Relaxed structures from a DFT study of gaseous HfCl3(OAc); name: (acetato)trichlorohafnium

They can include metastable forms and fragments. An ion may have rearranged or come apart. Learned potentials proposed many of the starting structures.

The neutral form of HfCl3(OAc) (2 C, 3 Cl, 3 H, 1 Hf and 2 O atoms, singlet), relaxed in ωB97X-D3(BJ):
11
pbc="F F F"
Hf 0.961 -0.97 1.326
Cl 2.36 -2.504 0.276
Cl 2.421 0.194 2.737
Cl -0.538 -1.94 2.817
O 0.467 0.872 0.347
C -0.358 0.304 -0.457
C -1.086 1.096 -1.486
O -0.499 -0.947 -0.333
H -1.897 0.51 -1.914
H -1.455 2.021 -1.042
H -0.374 1.364 -2.272

The cation of HfCl3(OAc) (2 C, 3 Cl, 3 H, 1 Hf and 2 O atoms, charge +1, doublet), relaxed in ωB97X-D3(BJ):
11
pbc="F F F"
Hf 0.639 -0.938 1.373
Cl 2.332 -2.61 0.867
Cl 2.878 -0.374 2.139
Cl -0.799 -1.536 3.031
O -0.296 -0.929 -0.494
C -0.362 0.358 -0.484
C -1 1.132 -1.565
O 0.151 0.92 0.559
H -0.494 2.09 -1.685
H -1.017 0.555 -2.487
H -2.032 1.333 -1.253

The anion of HfCl3(OAc) (2 C, 3 Cl, 3 H, 1 Hf and 2 O atoms, charge -1, doublet), relaxed in ωB97X-D3(BJ):
11
pbc="F F F"
Hf 1.297 -1.485 0.343
Cl 2.812 -3.347 0.658
Cl 3.118 0.142 0.237
Cl -0.68 -2.917 0.512
O -0.031 0.209 1.088
C -0.372 0.493 -0.093
C -1.377 1.58 -0.364
O 0.122 -0.163 -1.057
H -2.33 1.106 -0.615
H -1.505 2.21 0.515
H -1.056 2.171 -1.223

The neutral form of HfCl2(OAc) (2 C, 2 Cl, 3 H, 1 Hf and 2 O atoms, doublet), relaxed in ωB97X-D3(BJ):
10
pbc="F F F"
Hf -1.925 -0.221 0.892
Cl -3.167 -2.166 0.511
Cl -2.824 1.449 2.261
O -0.662 0.442 -0.767
C 0.398 0.067 -0.169
C 1.743 0.209 -0.801
O 0.249 -0.454 0.982
H 1.774 1.112 -1.409
H 2.52 0.211 -0.04
H 1.894 -0.651 -1.46

The cation of HfCl2(OAc) (2 C, 2 Cl, 3 H, 1 Hf and 2 O atoms, charge +1, singlet), relaxed in ωB97X-D3(BJ):
10
pbc="F F F"
Hf -1.836 -0.214 0.858
Cl -3.1 -2.058 0.418
Cl -2.674 1.353 2.285
O -0.715 0.508 -0.722
C 0.369 0.07 -0.17
C 1.696 0.215 -0.793
O 0.201 -0.53 0.966
H 1.68 1.003 -1.544
H 2.446 0.392 -0.022
H 1.933 -0.74 -1.276

The anion of HfCl2(OAc) (2 C, 2 Cl, 3 H, 1 Hf and 2 O atoms, charge -1, singlet), relaxed in ωB97X-D3(BJ):
10
pbc="F F F"
Hf -2.021 0.04 0.618
Cl -3.348 -1.919 1.044
Cl -3.281 2.05 1.008
O -0.19 -1.094 0.052
C 0.435 -0.011 -0.155
C 1.875 -0.038 -0.588
O -0.152 1.097 0.033
H 2.495 -0.007 0.312
H 2.088 -0.959 -1.129
H 2.1 0.839 -1.195
